Relaxed structures from a DFT study of the aqueous cleavage of the Si-N bond of Si(NH2)3-N(SiH3)2 (a cluster model of silicon nitride) by H2PO4⁻; 3 further explicit waters

They can include metastable forms and fragments. Learned potentials proposed many of the starting structures.

The reactants' complex (20 H, 4 N, 7 O, 1 P and 3 Si atoms, charge -1, singlet), relaxed in B3LYP-D4 in a continuum of water:
35
pbc="F F F"
N -1.111 -0.666 0.363
Si 0.518 -0.895 0.836
N 1.278 0.666 0.742
N 1.416 -1.86 -0.301
N 0.529 -1.615 2.415
Si -0.251 -0.815 3.756
Si 1.29 -3.161 2.687
O -0.869 0.386 -2.403
P 0.547 0.67 -2.855
O 1.393 -0.689 -2.807
O 0.726 1.281 -4.213
O 1.253 1.642 -1.798
O -2.292 2.58 -1.85
O -2.084 2.013 0.944
O -0.9 3.582 -4.211
H -1.247 -0.397 -0.619
H -1.792 -1.37 0.642
H 0.839 1.394 1.311
H 2.28 0.678 0.944
H 2.427 -1.927 -0.161
H 1.057 -2.798 -0.487
H -0.575 0.573 3.354
H -1.505 -1.505 4.152
H 0.646 -0.786 4.938
H 0.72 -4.215 1.811
H 2.755 -3.107 2.456
H 1.04 -3.528 4.103
H 1.381 -1.14 -1.903
H 1.233 1.3 -0.841
H -3.211 2.42 -2.112
H -1.808 1.733 -2.064
H -1.765 1.084 0.867
H -2.184 2.297 0.011
H -1.434 3.374 -3.418
H -0.304 2.803 -4.291

The products' complex (20 H, 4 N, 7 O, 1 P and 3 Si atoms, charge -1, singlet), relaxed in B3LYP-D4 in a continuum of water:
35
pbc="F F F"
N 2.101 -0.652 -0.238
Si 1.345 0.94 0.602
N 0.702 1.451 -0.899
N 0.584 2.498 1.483
N -1.719 -0.843 -2.018
Si -2.963 0.33 -1.844
Si -0.855 -1.343 -3.416
O 0.518 -0.016 1.684
P -0.435 -1.335 1.664
O -0.378 -1.9 0.245
O -1.823 -0.836 2.055
O 0.19 -2.271 2.696
O 2.839 1.45 1.158
O -2.236 1.777 1.736
O 2.843 -2.308 2.172
H 2.672 -0.493 -1.072
H 2.652 -1.202 0.439
H -2.638 2.09 2.559
H 0.005 2.187 -0.97
H 0.795 3.387 1.02
H 0.932 2.579 2.442
H -3.862 -0.04 -0.722
H -3.747 0.387 -3.105
H -2.469 1.709 -1.572
H -1.621 -0.947 -4.624
H -0.653 -2.817 -3.424
H 0.501 -0.727 -3.51
H 0.66 0.839 -1.707
H 3.106 -3.228 2.03
H 1.301 -1.261 -0.479
H 3.612 0.916 0.93
H -1.282 -1.167 -1.129
H -2.097 0.794 1.87
H 1.869 -2.348 2.39
H -0.447 2.4 1.552

An intermediate (20 H, 4 N, 7 O, 1 P and 3 Si atoms, charge -1, singlet), relaxed in B3LYP-D4 in a continuum of water:
35
pbc="F F F"
N 1.44 -0.958 0.693
Si 0.231 0.076 -0.455
N 1.556 1.107 -0.852
N -0.954 1.334 -1.414
N -0.142 -1.272 -1.513
Si 0.96 -1.596 -2.815
Si -1.612 -2.166 -1.28
O -0.854 0.159 0.79
P -0.951 0.548 2.374
O -1.445 -0.719 3.064
O -1.95 1.698 2.432
O 0.462 0.949 2.796
O 1.517 3 1.423
O -0.034 -2.885 2.414
O -1.161 3.541 0.591
H 2.284 -1.308 0.232
H 0.961 -1.768 1.121
H 1.661 2.492 0.597
H 2.519 0.811 -0.714
H -1.903 0.959 -1.486
H -0.658 1.564 -2.367
H 0.976 -0.496 -3.815
H 0.555 -2.848 -3.496
H 2.347 -1.754 -2.306
H -2.785 -1.254 -1.232
H -1.606 -2.95 -0.02
H -1.788 -3.103 -2.415
H 1.498 1.78 -1.613
H -1.535 2.906 1.259
H 1.731 -0.372 1.485
H -0.592 -2.095 2.675
H 1.139 2.297 2.023
H -0.625 -3.439 1.882
H -0.207 3.542 0.823
H -1.035 2.217 -0.878

An intermediate (20 H, 4 N, 7 O, 1 P and 3 Si atoms, charge -1, singlet), relaxed in B3LYP-D4 in a continuum of water:
35
pbc="F F F"
N -1.246 1.499 0.794
Si -0.961 -0.054 0.047
N -1.306 -0.819 1.963
N -2.138 -1.243 -0.445
N -0.616 0.566 -1.627
Si 0.908 0.232 -2.362
Si -1.814 1.355 -2.582
O 0.628 -0.624 0.207
P 1.71 -1.29 1.16
O 1.571 -0.714 2.549
O 3.092 -0.82 0.509
O 1.643 -2.785 1.029
O 3.329 1.843 0.671
O 1.152 1.975 2.299
O -0.506 -3.668 -0.478
H -1.362 2.302 0.18
H -1.886 1.584 1.582
H -0.572 -0.517 2.612
H -1.288 -1.842 1.975
H -2.496 -1.216 -1.396
H -2.861 -1.579 0.188
H 0.814 0.729 -3.77
H 2.056 0.95 -1.754
H 1.251 -1.209 -2.457
H -2.279 0.528 -3.732
H -3.006 1.655 -1.748
H -1.326 2.64 -3.156
H -2.209 -0.539 2.355
H 3.23 0.173 0.552
H 0.33 1.912 1.748
H 1.325 1.028 2.529
H 2.52 2.014 1.223
H 3.107 2.182 -0.211
H -1.074 -2.862 -0.502
H 0.278 -3.386 0.049

An intermediate (20 H, 4 N, 7 O, 1 P and 3 Si atoms, charge -1, singlet), relaxed in B3LYP-D4 in a continuum of water:
35
pbc="F F F"
N -1.359 -2.061 -1.317
Si -0.449 -0.674 -0.881
N -0.332 -0.154 -2.751
N 1.261 -0.611 -0.687
N -0.625 -1.237 1.103
Si -2.313 -1.521 1.643
Si 0.536 -2.485 1.652
O -1.304 0.72 -0.54
P -1.035 1.998 0.434
O -0.437 1.409 1.723
O -2.386 2.644 0.636
O -0.032 2.897 -0.299
O 2.645 2.73 0.14
O 2.112 1.261 2.486
O 0.575 2.582 -2.854
H -1.535 -2.301 -2.288
H -1.483 -2.876 -0.725
H 0.062 0.803 -2.852
H -1.255 -0.128 -3.196
H 1.682 -0.306 0.187
H 1.843 -0.301 -1.461
H -2.621 -2.945 1.383
H -2.369 -1.262 3.099
H -3.248 -0.636 0.929
H 1.829 -1.845 1.963
H -0.016 -3.103 2.883
H 0.667 -3.521 0.609
H -0.386 -0.302 1.531
H 0.244 -0.785 -3.318
H 2.659 2.201 0.965
H 1.674 2.8 -0.046
H 1.158 1.293 2.191
H 2.361 0.326 2.44
H 1.539 2.664 -2.889
H 0.338 2.723 -1.891
